Crystal record: CaRuCoAs2 (I-4m2)

This crystal was derived from SrRuCoAs2 (I-4m2; itself a constructed crystal) by replacing Sr by Ca.

We optimised the atoms and lattice with plane-wave r2SCAN, keeping the symmetry. For comparison we relaxed it with the hybrid HSE06.

Computing times, on virtual CPUs of a shared AMD EPYC server
Method | k-points | One run
r2SCAN | 9×9×9 | 57 s on 1 CPU
r2SCAN+SOC | 9×9×9 | 1.8 min on 1 CPU
HSE06 | 7×7×7 | 57 s on 4 CPUs
HSE12+SOC | 7×7×7 | 2 min on 16 CPUs
PBEsol+DMFT (w2dynamics) | 10×10×10 | not given
One run is the wall time to compute the 5-atom cell from scratch, at fixed geometry with those k-points, plus any analysis of its bands, orbitals and charges, which differs between methods. DMFT's k-points and times are for primitive cells, which can have fewer atoms, and one run covers its bands and all the iterations of its loop.

The properties listed below are for a state with no moment on Co. The plasma energy is the unscreened one, from the bands' slopes on the Fermi surface, which was sampled on a fine grid of its own, and not on the k-mesh. It is not the plasmon's energy, which is shifted by transitions between bands. Among metals that have been measured, Drude fits to optical data mostly come within 10% of such values for simple and noble metals. They are up to about 40% lower for transition metals and their compounds, and lower still for strongly correlated ones. The mean over directions is a root mean square. The resistivity is only the part that phonons cause in a perfect, ordered crystal, by the Boltzmann equation with harmonic phonons and no thermal expansion. In tests, half of 74 compounds measured 1.1 to 2 times r2SCAN's value, or 1.2 to 2.1 times PBEsol's, in part from their defects. A quarter measured more, carbides often several times as much, and a few about a third less than was computed. The mean over directions is the inverse of the mean conductivity, and is near a polycrystal's value. HSE06 tends to make a metal's bands too wide and its moments too large, so a GGA is often nearer to measurement.

Property | r2SCAN | HSE06
Formation energy (eV/atom) | −0.639 | −0.600
Volume per atom (Å³) | 17.69 | 16.74
Resistivity from phonons at 300 K (mean over directions), in μΩ cm | 48.5 | n/a
Drude plasma energy (mean over directions), in eV | 3.76 | n/a

It has no band gap in r2SCAN. It has none in HSE06 or HSE12+SOC either. Dynamical mean-field theory (PBEsol+DMFT in w2dynamics; U = 7.3 eV and J = 0.88 eV on Co d; U = 4.7 eV and J = 0.62 eV on Ru d; a static U of 2 eV on As p) describes the paramagnet at 600 K. Such results depend on U and J, and some true Mott insulators stay metals. The paramagnet is a Fermi liquid. It has a mass enhancement of 1.2 and no large unscreened d moment.

At 0 K, r2SCAN finds no imaginary vibration in a supercell of 320 atoms.

The crystal is tetragonal (I-4m2). Its primitive cell in POSCAR format:
CaRuCoAs2
1.0
-3.9485 0 0
0 3.9485 0
1.9742 -1.9742 -5.6731
Co As Ca Ru
1 2 1 1
Direct
0.25 0.75 0.5
0.6355 0.6355 0.2709
0.3645 0.3645 0.7291
0 0 0
0.75 0.25 0.5